Relaxed structures from a DFT study of Hf(MeCp)2Me(OMe) adsorbed on hydroxylated α-Al2O3(0001), with 15.3 bridging OH per nm²

They can include metastable forms and reference structures, such as a clean host or a free molecule. Learned potentials proposed many of the starting structures, and made any amorphous part.

The free adsorbate (C14H20HfO), relaxed in r2SCAN+rVV10:
36
C14H20HfO
Hf 0.244 -0.284 -0.142
C -1.227 -1.246 -1.921
C -1.808 -1.696 -0.708
C -3.146 -1.314 -0.171
C -0.877 -2.558 -0.096
C 0.254 -2.687 -0.948
C 0.029 -1.891 -2.084
H -1.695 -0.573 -2.625
H -3.131 -1.269 0.918
H -3.903 -2.045 -0.469
H -3.46 -0.339 -0.546
H -0.999 -3.029 0.868
H 1.132 -3.279 -0.744
H 0.7 -1.767 -2.919
C 0.512 2.115 -0.868
C 1.495 1.927 0.132
C 1.544 2.581 1.476
C 2.422 0.982 -0.37
C 2.019 0.596 -1.668
C 0.829 1.297 -1.977
H -0.349 2.764 -0.786
H 2.561 2.892 1.718
H 1.21 1.909 2.271
H 0.907 3.465 1.503
H 3.29 0.618 0.157
H 2.534 -0.102 -2.31
H 0.271 1.231 -2.898
C 1.607 -1.229 1.388
H 1.986 -0.479 2.09
H 1.055 -1.971 1.974
H 2.479 -1.738 0.966
C -1.718 1.456 1.776
O -1.025 0.452 1.114
H -1.499 1.427 2.849
H -2.8 1.331 1.65
H -1.446 2.452 1.402

A slab (Al49C14H41HfO85), relaxed in r2SCAN+rVV10 with the first 35 atoms held:
190
Lattice="12.5758 0 0 -6.2879 10.891 0 0 0 31" pbc="T T F"
Al 0.001 0 5
Al 8.085 1.556 5
Al 3.594 3.112 5
Al -0.897 4.668 5
Al 7.187 6.224 5
Al 2.696 7.78 5
Al -1.796 9.335 5
O 11.002 0.59 5.137
O 1.299 1.069 5.137
O 3.871 1.453 5.137
O 6.511 2.146 5.137
O 9.383 2.625 5.137
O -0.621 3.009 5.137
O 2.019 3.702 5.137
O 4.892 4.181 5.137
O 7.464 4.565 5.137
O -2.472 5.258 5.137
O 0.401 5.737 5.137
O 2.972 6.121 5.137
O 5.612 6.814 5.137
O -4.091 7.293 5.137
O -1.519 7.677 5.137
O 1.121 8.369 5.137
O 3.994 8.848 5.137
O 6.565 9.233 5.137
O -3.37 9.925 5.137
O -0.498 10.404 5.137
O 2.074 10.789 5.137
Al 5.391 1.038 6.002
Al 0.899 2.594 6.002
Al 8.984 4.149 6.002
Al 4.492 5.705 6.002
Al 0.001 7.261 6.002
Al -4.49 8.817 6.002
Al 3.594 10.373 6.002
Al 2.695 0.519 6.281
Al 10.78 2.075 6.281
Al 6.289 3.631 6.281
Al 1.797 5.187 6.281
Al -2.694 6.742 6.28
Al 5.39 8.299 6.281
Al 0.899 9.854 6.281
O 4.276 0.066 7.28
O 6.789 0.559 7.277
O 9.598 0.933 7.28
O -0.216 1.621 7.281
O 2.297 2.116 7.279
O 5.106 2.489 7.279
O 7.869 3.177 7.281
O 10.382 3.67 7.278
O 0.616 4.044 7.279
O 3.377 4.733 7.282
O 5.89 5.227 7.279
O 8.7 5.6 7.279
O -1.114 6.288 7.279
O 1.4 6.783 7.279
O 4.208 7.156 7.28
O 6.97 7.844 7.281
O -3.092 8.337 7.276
O -0.283 8.711 7.278
O 2.479 9.401 7.281
O 4.992 9.894 7.279
O -4.775 10.268 7.278
Al -0.896 4.666 8.149
Al -1.795 9.333 8.148
Al 8.086 1.554 8.15
Al 3.595 3.111 8.152
Al 7.188 6.222 8.151
Al 2.696 7.778 8.153
Al -6.287 10.89 8.153
Al 5.388 1.037 8.609
Al 0.897 2.594 8.612
Al 8.981 4.149 8.61
Al 4.488 5.707 8.612
Al -0.001 7.261 8.611
Al -4.494 8.817 8.61
Al 3.592 10.373 8.613
O 8.361 0.121 9.467
O 11.186 0.476 9.471
O 1.112 0.962 9.465
O 3.869 1.678 9.464
O 6.696 2.034 9.465
O 9.198 2.52 9.467
O -0.623 3.231 9.464
O 2.202 3.591 9.472
O 4.706 4.077 9.467
O 7.463 4.789 9.463
O -2.289 5.145 9.466
O 0.214 5.632 9.464
O 2.97 6.343 9.468
O 5.796 6.701 9.47
O 8.298 7.187 9.466
O -1.521 7.898 9.461
O 1.305 8.257 9.469
O 3.807 8.743 9.466
O 6.565 9.455 9.464
O -3.186 9.81 9.463
O -0.681 10.297 9.461
Al 2.694 0.514 10.389
Al 10.781 2.071 10.387
Al 6.292 3.631 10.382
Al 1.796 5.186 10.393
Al -2.695 6.739 10.385
Al 5.391 8.298 10.386
Al 0.9 9.851 10.39
Al 12.566 0.014 10.727
Al 8.064 1.575 10.72
Al 3.575 3.129 10.725
Al -0.921 4.689 10.718
Al 7.165 6.246 10.724
Al 2.674 7.8 10.725
Al -1.819 9.348 10.714
O 6.931 0.447 11.605
H 4.848 0.594 11.566
O 9.603 1.102 11.576
O -0.413 1.548 11.621
O 2.438 2.005 11.6
H 0.347 2.156 11.597
O 5.12 2.657 11.563
O 7.663 3.097 11.627
O -2.048 3.557 11.607
H 8.417 3.712 11.648
O 0.617 4.221 11.573
O 3.178 4.653 11.633
O 6.044 5.11 11.614
H 3.929 5.271 11.649
O 8.706 5.768 11.569
O -1.323 6.209 11.626
O 1.547 6.668 11.61
H -0.569 6.823 11.65
O 4.216 7.323 11.571
O 6.765 7.768 11.63
O -2.941 8.222 11.613
O -0.279 8.88 11.569
O 2.271 9.321 11.63
O 5.143 9.778 11.607
O -4.756 10.446 11.577
O -2.203 10.883 11.6
H 7.517 8.385 11.652
H 3.022 9.938 11.657
H -1.665 3.301 12.45
H 6.453 4.816 12.431
H -2.533 7.922 12.429
H 5.545 9.489 12.43
H 7.298 0.178 12.45
H 9.744 1.394 12.477
H 2.746 1.706 12.459
H 5.317 2.896 12.468
H 0.736 4.495 12.483
H 8.874 6.03 12.473
H 1.915 6.394 12.453
H 4.381 7.59 12.475
H -0.123 9.137 12.477
H -4.565 10.66 12.497
H 4.619 1.069 13.51
H 0.275 2.441 13.672
H 2.546 3.877 13.757
H 12.312 0.111 13.95
H -2.441 9.47 14.069
H 6.759 9.388 14.151
O 1.702 0.073 14.605
C 4.632 1.149 14.586
C 0.706 2.891 14.557
C 1.926 3.618 14.608
C -5.876 10.401 14.573
H 4.899 3.329 14.981
H -0.967 9.019 14.953
C -1.942 9.511 15.038
H 11.025 1.607 15.414
C 4.786 2.324 15.362
C 4.504 0.042 15.464
H 6.269 10.321 15.578
Hf 2.443 1.504 15.749
H -2.535 8.941 15.755
C 0.187 2.777 15.863
C 2.146 3.976 15.966
C -1.133 2.187 16.237
H 2.986 4.537 16.346
H 10.73 2.98 16.481
C 4.724 1.955 16.723
C 1.097 3.436 16.736
C 4.548 0.549 16.782
H 11.51 1.536 17.111
H 4.779 2.623 17.569
C 1.734 0.58 17.675
H -4.26 10.416 17.693
H -1.832 10.854 17.684
H 0.645 0.613 17.779
H 0.988 3.515 17.808
H 2.152 1.04 18.577

A slab (Al49C14H41HfO85), relaxed in r2SCAN+rVV10 with the first 35 atoms held:
190
Lattice="12.5758 0 0 -6.2879 10.891 0 0 0 31" pbc="T T F"
Al 0.001 0 5
Al 8.085 1.556 5
Al 3.594 3.112 5
Al -0.897 4.668 5
Al 7.187 6.224 5
Al 2.696 7.78 5
Al -1.796 9.335 5
O 11.002 0.59 5.137
O 1.299 1.069 5.137
O 3.871 1.453 5.137
O 6.511 2.146 5.137
O 9.383 2.625 5.137
O -0.621 3.009 5.137
O 2.019 3.702 5.137
O 4.892 4.181 5.137
O 7.464 4.565 5.137
O -2.472 5.258 5.137
O 0.401 5.737 5.137
O 2.972 6.121 5.137
O 5.612 6.814 5.137
O -4.091 7.293 5.137
O -1.519 7.677 5.137
O 1.121 8.369 5.137
O 3.994 8.848 5.137
O 6.565 9.233 5.137
O -3.37 9.925 5.137
O -0.498 10.404 5.137
O 2.074 10.789 5.137
Al 5.391 1.038 6.002
Al 0.899 2.594 6.002
Al 8.984 4.149 6.002
Al 4.492 5.705 6.002
Al 0.001 7.261 6.002
Al -4.49 8.817 6.002
Al 3.594 10.373 6.002
Al 2.696 0.519 6.281
Al 10.78 2.075 6.28
Al 6.289 3.631 6.281
Al 1.797 5.187 6.281
Al -2.694 6.743 6.28
Al 5.39 8.298 6.282
Al 0.899 9.854 6.281
O 4.275 0.066 7.28
O 6.789 0.559 7.278
O 9.598 0.933 7.28
O -0.217 1.621 7.281
O 2.297 2.115 7.278
O 5.107 2.489 7.279
O 7.868 3.177 7.281
O 10.382 3.67 7.278
O 0.615 4.043 7.276
O 3.376 4.733 7.282
O 5.89 5.226 7.278
O 8.698 5.6 7.279
O -1.116 6.289 7.278
O 1.399 6.783 7.278
O 4.207 7.156 7.281
O 6.969 7.845 7.281
O -3.093 8.338 7.278
O -0.284 8.713 7.277
O 2.479 9.402 7.28
O 4.992 9.894 7.279
O -4.775 10.268 7.279
Al 3.594 3.111 8.15
Al -0.896 4.667 8.145
Al 8.086 1.554 8.151
Al 7.185 6.222 8.152
Al 2.694 7.78 8.155
Al -1.795 9.334 8.15
Al -6.287 10.889 8.152
Al 5.388 1.039 8.611
Al 0.898 2.593 8.61
Al 8.979 4.151 8.61
Al 4.485 5.707 8.614
Al -0.001 7.261 8.611
Al -4.495 8.818 8.612
Al 3.59 10.371 8.613
O 8.362 0.121 9.466
O 11.184 0.477 9.472
O 1.11 0.963 9.466
O 3.868 1.677 9.461
O 6.695 2.034 9.469
O 9.197 2.521 9.466
O -0.621 3.229 9.465
O 2.2 3.59 9.47
O 4.706 4.076 9.466
O 7.462 4.788 9.466
O -2.292 5.143 9.467
O 0.212 5.623 9.453
O 2.965 6.344 9.468
O 5.796 6.699 9.469
O 8.298 7.188 9.467
O -1.52 7.902 9.463
O 1.304 8.264 9.462
O 3.805 8.743 9.469
O 6.562 9.456 9.465
O -3.188 9.813 9.467
O -0.684 10.302 9.466
Al 2.695 0.517 10.387
Al 10.778 2.073 10.381
Al 6.29 3.629 10.389
Al 1.794 5.185 10.399
Al -2.696 6.743 10.384
Al 5.389 8.296 10.388
Al 0.9 9.852 10.387
Al 12.553 0.017 10.725
Al 8.062 1.576 10.721
Al 3.575 3.13 10.717
Al -0.916 4.685 10.707
Al 7.164 6.243 10.725
Al 2.668 7.792 10.732
Al -1.82 9.358 10.72
O 6.943 0.443 11.614
O 9.605 1.105 11.573
O -0.415 1.549 11.629
O 2.441 2.001 11.596
H 0.344 2.158 11.614
O 5.113 2.651 11.566
O 7.663 3.096 11.631
O -2.036 3.556 11.615
O 0.613 4.223 11.591
O 3.172 4.649 11.624
O 6.044 5.109 11.618
H 3.909 5.283 11.646
O 8.708 5.769 11.575
O -1.311 6.219 11.601
O 1.511 6.673 11.564
H -0.556 6.834 11.604
O 4.218 7.318 11.558
O 6.764 7.765 11.629
O -2.943 8.223 11.609
O -0.282 8.889 11.578
O 2.271 9.315 11.636
O 5.14 9.779 11.615
O -4.77 10.436 11.571
O -2.223 10.878 11.627
H 4.812 0.608 11.653
H 8.414 3.713 11.659
H 7.517 8.38 11.651
H 3.029 9.924 11.658
H 7.349 0.157 12.436
H 2.792 1.724 12.446
H -1.603 3.241 12.412
H 6.451 4.815 12.437
H -2.548 7.949 12.441
H 5.537 9.485 12.438
H 9.75 1.396 12.473
H 5.287 2.884 12.477
H 0.767 4.553 12.479
H 8.853 6.043 12.482
H 1.586 6.492 12.506
H 4.381 7.546 12.472
H -0.141 9.203 12.471
H -4.594 10.684 12.479
H -1.532 5.186 13.503
H 2.764 3.662 13.621
H 0.493 2.246 13.843
H 3.425 6.041 13.949
H -0.635 7.672 14.082
H 2.706 7.663 14.099
C 2.36 3.253 14.541
O 1.442 6.109 14.546
C 2.742 6.66 14.543
C -1.523 5.107 14.582
C 1.135 2.545 14.661
H -2.151 8.125 14.889
H 10.74 2.938 14.995
C -1.182 7.633 15.026
H 4.669 4.518 15.274
C -1.688 3.941 15.368
C -1.358 6.214 15.455
H 3.143 6.75 15.559
Hf 0.676 4.715 15.729
C 2.915 3.418 15.827
H -0.624 8.209 15.766
C 0.946 2.251 16.038
C 4.252 4.005 16.141
H 4.951 3.216 16.429
H 0.111 1.716 16.465
C -1.599 4.313 16.726
C 2.023 2.81 16.754
C -1.395 5.716 16.777
H 4.214 4.716 16.968
H -1.654 3.648 17.576
C 1.419 5.669 17.628
H 1.151 6.732 17.618
H 2.506 5.61 17.733
H -1.282 6.304 17.674
H 2.162 2.775 17.824
H 0.99 5.245 18.542

A slab (Al49C14H41HfO85), relaxed in r2SCAN+rVV10 with the first 35 atoms held:
190
Lattice="12.5758 0 0 -6.2879 10.891 0 0 0 31" pbc="T T F"
Al 0.001 0 5
Al 8.085 1.556 5
Al 3.594 3.112 5
Al -0.897 4.668 5
Al 7.187 6.224 5
Al 2.696 7.78 5
Al -1.796 9.335 5
O 11.002 0.59 5.137
O 1.299 1.069 5.137
O 3.871 1.453 5.137
O 6.511 2.146 5.137
O 9.383 2.625 5.137
O -0.621 3.009 5.137
O 2.019 3.702 5.137
O 4.892 4.181 5.137
O 7.464 4.565 5.137
O -2.472 5.258 5.137
O 0.401 5.737 5.137
O 2.972 6.121 5.137
O 5.612 6.814 5.137
O -4.091 7.293 5.137
O -1.519 7.677 5.137
O 1.121 8.369 5.137
O 3.994 8.848 5.137
O 6.565 9.233 5.137
O -3.37 9.925 5.137
O -0.498 10.404 5.137
O 2.074 10.789 5.137
Al 5.391 1.038 6.002
Al 0.899 2.594 6.002
Al 8.984 4.149 6.002
Al 4.492 5.705 6.002
Al 0.001 7.261 6.002
Al -4.49 8.817 6.002
Al 3.594 10.373 6.002
Al 2.696 0.519 6.281
Al 10.78 2.075 6.281
Al 6.288 3.631 6.281
Al 1.798 5.186 6.281
Al -2.694 6.743 6.281
Al 5.391 8.299 6.281
Al 0.898 9.854 6.28
O 4.276 0.066 7.28
O 6.789 0.559 7.278
O 9.598 0.933 7.279
O -0.218 1.621 7.281
O 2.297 2.115 7.278
O 5.106 2.489 7.279
O 7.869 3.177 7.281
O 10.382 3.671 7.279
O 0.615 4.044 7.279
O 3.377 4.733 7.281
O 5.891 5.226 7.279
O 8.7 5.599 7.279
O -1.114 6.288 7.281
O 1.4 6.782 7.278
O 4.209 7.156 7.279
O 6.97 7.844 7.28
O -3.092 8.337 7.276
O -0.283 8.711 7.278
O 2.478 9.401 7.28
O 4.991 9.896 7.278
O -4.775 10.267 7.278
Al 8.086 1.555 8.149
Al 7.188 6.222 8.149
Al 2.697 7.778 8.149
Al -1.796 9.333 8.15
Al 3.594 3.11 8.153
Al -0.896 4.665 8.151
Al -6.287 10.89 8.153
Al 5.386 1.038 8.611
Al 0.896 2.592 8.612
Al 8.982 4.15 8.611
Al 4.49 5.705 8.613
Al -0.002 7.26 8.61
Al -4.495 8.818 8.612
Al 3.592 10.373 8.612
O 8.361 0.121 9.464
O 11.18 0.477 9.477
O 1.109 0.96 9.461
O 3.867 1.676 9.463
O 6.694 2.034 9.467
O 9.197 2.521 9.467
O -0.623 3.232 9.467
O 2.203 3.59 9.467
O 4.705 4.076 9.469
O 7.462 4.787 9.464
O -2.287 5.145 9.469
O 0.215 5.631 9.467
O 2.971 6.343 9.463
O 5.795 6.699 9.471
O 8.302 7.186 9.462
O -1.518 7.899 9.464
O 1.304 8.256 9.466
O 3.808 8.745 9.467
O 6.555 9.453 9.459
O -3.183 9.81 9.463
O -0.682 10.299 9.464
Al 2.695 0.514 10.39
Al 10.78 2.072 10.392
Al 6.287 3.63 10.387
Al 1.799 5.183 10.386
Al -2.691 6.742 10.385
Al 5.391 8.298 10.397
Al 0.898 9.852 10.383
Al 12.557 0.011 10.725
Al 8.059 1.576 10.717
Al 3.57 3.126 10.727
Al -0.919 4.688 10.722
Al 7.169 6.242 10.716
Al 2.672 7.798 10.715
Al -1.817 9.356 10.72
O -4.761 10.418 11.542
O 6.942 0.441 11.613
O 9.595 1.112 11.589
O -0.412 1.544 11.623
O 2.436 1.997 11.593
H 0.345 2.157 11.628
O 5.115 2.654 11.566
O 7.662 3.098 11.629
O -2.045 3.557 11.612
H 8.416 3.713 11.645
O 0.621 4.212 11.571
O 3.17 4.651 11.632
O 6.047 5.114 11.619
O 8.709 5.766 11.569
O -1.318 6.208 11.631
O 1.551 6.666 11.612
O 4.209 7.329 11.574
O 6.777 7.766 11.61
O -2.936 8.22 11.616
H 7.516 8.398 11.636
O -0.275 8.879 11.569
O 2.276 9.323 11.62
O 5.15 9.78 11.63
H 3.028 9.94 11.625
O -2.219 10.873 11.624
H 4.813 0.606 11.656
H 3.925 5.263 11.656
H -0.564 6.822 11.651
H 7.362 0.148 12.426
H 6.462 4.804 12.428
H 1.963 6.376 12.43
H -2.52 7.927 12.43
H 9.686 1.452 12.48
H 2.739 1.719 12.461
H 5.276 2.896 12.477
H -1.668 3.296 12.455
H 0.786 4.484 12.473
H 8.876 6.037 12.471
H 4.34 7.64 12.47
H -0.117 9.163 12.469
H 5.515 9.543 12.492
H -4.581 10.614 12.463
H 5.998 7.3 13.646
H 11.39 1.269 13.713
H 1.241 1.035 13.769
H 3.448 9.951 13.827
H -3.796 10.737 14.251
C 1.743 0.559 14.618
H 4.506 7.524 14.608
C 5.595 7.675 14.592
H -4.159 8.004 14.728
O 5.898 9.036 14.727
H 2.141 10.771 14.677
C 11.23 1.212 14.785
C 3.108 10.274 14.811
H 2.296 1.35 15.138
H 6.018 7.079 15.41
H 2.934 9.389 15.425
C 10.368 0.314 15.452
H 0.114 2.712 15.56
C -3.805 7.8 15.744
H -2.718 7.887 15.74
C -0.628 1.955 15.764
Hf 6.47 10.466 15.925
H 8.516 6.766 15.981
C -4.404 8.746 16.74
H -3.003 10.465 16.663
C 10.603 0.458 16.843
C 11.552 1.5 17.034
C -3.898 10.024 17.073
H 6.349 7.69 17.468
C 6.985 8.563 17.494
H 3.806 10.8 17.622
H -0.657 1.857 17.984
C -4.761 10.627 18.018
C 6.763 9.717 18.28
H 1.657 0.709 18.466
H 5.945 9.87 18.967

A slab (Al49C14H41HfO85), relaxed in r2SCAN+rVV10 with the first 35 atoms held:
190
Lattice="12.5758 0 0 -6.2879 10.891 0 0 0 31" pbc="T T F"
Al 0.001 0 5
Al 8.085 1.556 5
Al 3.594 3.112 5
Al -0.897 4.668 5
Al 7.187 6.224 5
Al 2.696 7.78 5
Al -1.796 9.335 5
O 11.002 0.59 5.137
O 1.299 1.069 5.137
O 3.871 1.453 5.137
O 6.511 2.146 5.137
O 9.383 2.625 5.137
O -0.621 3.009 5.137
O 2.019 3.702 5.137
O 4.892 4.181 5.137
O 7.464 4.565 5.137
O -2.472 5.258 5.137
O 0.401 5.737 5.137
O 2.972 6.121 5.137
O 5.612 6.814 5.137
O -4.091 7.293 5.137
O -1.519 7.677 5.137
O 1.121 8.369 5.137
O 3.994 8.848 5.137
O 6.565 9.233 5.137
O -3.37 9.925 5.137
O -0.498 10.404 5.137
O 2.074 10.789 5.137
Al 5.391 1.038 6.002
Al 0.899 2.594 6.002
Al 8.984 4.149 6.002
Al 4.492 5.705 6.002
Al 0.001 7.261 6.002
Al -4.49 8.817 6.002
Al 3.594 10.373 6.002
Al 2.696 0.519 6.281
Al 10.78 2.075 6.281
Al 6.288 3.631 6.281
Al 1.797 5.186 6.281
Al -2.694 6.742 6.282
Al 5.391 8.298 6.281
Al 0.898 9.855 6.28
O 4.274 0.067 7.281
O 6.787 0.561 7.274
O 9.6 0.932 7.275
O -0.215 1.62 7.281
O 2.297 2.117 7.277
O 5.104 2.492 7.277
O 7.869 3.178 7.279
O 10.382 3.67 7.276
O 0.613 4.045 7.281
O 3.374 4.737 7.283
O 5.889 5.228 7.278
O 8.7 5.6 7.279
O -1.114 6.287 7.282
O 1.398 6.782 7.282
O 4.205 7.156 7.281
O 6.972 7.843 7.281
O -3.089 8.337 7.281
O -0.284 8.711 7.281
O 2.479 9.4 7.278
O 4.994 9.894 7.277
O -4.771 10.266 7.278
Al 8.085 1.554 8.147
Al 2.693 7.783 8.147
Al -6.282 10.887 8.149
Al 3.593 3.112 8.152
Al -0.9 4.664 8.151
Al 7.188 6.221 8.152
Al -1.794 9.338 8.158
Al 5.386 1.043 8.612
Al 0.894 2.589 8.613
Al 8.978 4.145 8.611
Al 4.486 5.71 8.613
Al -0.003 7.262 8.61
Al -4.484 8.815 8.614
Al 3.595 10.377 8.608
O 8.36 0.127 9.445
O 11.191 0.471 9.469
O 1.122 0.959 9.464
O 3.869 1.684 9.465
O 6.691 2.041 9.462
O 9.203 2.514 9.46
O -0.628 3.222 9.467
O 2.198 3.593 9.467
O 4.698 4.084 9.467
O 7.458 4.792 9.459
O -2.291 5.137 9.47
O 0.206 5.632 9.475
O 2.96 6.353 9.474
O 5.796 6.704 9.468
O 8.303 7.186 9.472
O -1.514 7.886 9.474
O 1.301 8.266 9.472
O 3.815 8.743 9.457
O 6.571 9.453 9.461
O -3.176 9.804 9.473
O -0.687 10.302 9.46
Al 2.713 0.512 10.389
Al 10.774 2.049 10.41
Al 6.283 3.635 10.387
Al 1.786 5.19 10.378
Al -2.689 6.734 10.394
Al 5.399 8.297 10.384
Al 0.9 9.889 10.384
Al -0.006 0.013 10.717
Al 8.075 1.583 10.714
Al 3.562 3.145 10.725
Al -0.937 4.641 10.721
Al 7.168 6.243 10.724
Al 2.689 7.826 10.709
Al -1.788 9.339 10.738
O 6.927 0.479 11.581
O 9.595 1.096 11.57
O -0.403 1.536 11.619
O 2.449 2.001 11.614
H 0.353 2.146 11.632
O 5.098 2.685 11.583
O 7.673 3.12 11.588
O 10.517 3.527 11.611
H 8.424 3.737 11.614
O 0.624 4.226 11.559
O 3.144 4.682 11.621
O 6.036 5.121 11.61
H 3.9 5.294 11.649
O 8.708 5.763 11.57
O 1.489 6.74 11.62
O 4.207 7.322 11.568
O 6.765 7.763 11.631
O -2.91 8.207 11.623
O -0.242 8.995 11.629
O 2.293 9.349 11.599
O 5.152 9.775 11.602
H 3.032 9.982 11.627
O -4.755 10.427 11.568
O -2.207 10.873 11.622
H 4.845 0.584 11.655
O -1.341 6.146 11.658
H -0.501 6.617 11.694
H 7.514 8.383 11.655
H 0.184 8.149 11.803
H 7.224 0.116 12.419
H 2.853 1.721 12.439
H 5.542 9.492 12.432
H 9.648 1.226 12.526
H 5.22 2.964 12.492
H -1.729 3.235 12.464
H 0.818 4.379 12.482
H 6.407 4.841 12.45
H 8.873 6.009 12.48
H 1.848 6.464 12.469
H 4.397 7.556 12.476
H -2.518 7.944 12.459
H -4.588 10.687 12.473
H 6.988 2.236 13.36
H 11.472 0.866 13.76
H 0.238 9.395 13.818
H 2.834 8.906 14.043
H 8.995 3.745 14.093
C 6.784 2.201 14.421
H 4.624 10.223 14.445
O 9.559 0.91 14.527
C 10.883 0.423 14.568
H 5.111 0.744 14.598
C 0.777 9.306 14.754
C 2.16 9.011 14.882
C 5.808 1.415 15.081
C 8.617 3.894 15.105
H 8.263 4.926 15.189
C 7.513 2.929 15.394
H 11.352 0.665 15.53
Hf 8.033 0.466 15.718
H 9.45 3.777 15.802
C 0.237 9.384 16.062
C 2.485 8.934 16.253
H 4.642 8.999 16.338
H -0.792 9.592 16.312
C 5.938 1.647 16.47
C 6.992 2.574 16.661
H 3.927 7.458 16.799
C 3.796 8.542 16.853
C 1.288 9.187 16.979
H 5.353 1.186 17.253
H 9.623 1.9 17.539
H 10.092 0.204 17.631
C 9.23 0.877 17.577
H 7.34 2.943 17.613
H 3.847 8.828 17.903
H 1.21 9.209 18.056
H 8.689 0.778 18.524

The free adsorbate (C14H20HfO), relaxed in r2SCAN+rVV10:
36
C14H20HfO
Hf 0.234 0.215 0.099
C 2.32 -0.219 -1.22
C 2.237 -1.302 -0.307
C 2.014 -2.736 -0.654
C 2.401 -0.765 0.988
C 2.615 0.633 0.879
C 2.578 0.967 -0.489
H 2.217 -0.296 -2.293
H 1.494 -3.261 0.148
H 2.966 -3.245 -0.827
H 1.412 -2.83 -1.558
H 2.367 -1.327 1.908
H 2.763 1.317 1.701
H 2.699 1.954 -0.906
C -1.451 1.634 -1.141
C -1.977 1.501 0.164
C -3.234 0.792 0.553
C -1.078 2.159 1.042
C -0.012 2.693 0.287
C -0.237 2.354 -1.072
H -1.889 1.224 -2.04
H -4.082 1.155 -0.032
H -3.459 0.954 1.606
H -3.163 -0.287 0.393
H -1.195 2.226 2.113
H 0.825 3.252 0.674
H 0.39 2.62 -1.909
C -0.314 -0.501 2.167
H -1.391 -0.426 2.35
H -0.044 -1.557 2.27
H 0.189 0.037 2.977
C -1.669 -1.803 -1.598
O -0.67 -1.209 -0.84
H -2.19 -2.567 -1.01
H -1.249 -2.289 -2.487
H -2.415 -1.07 -1.936
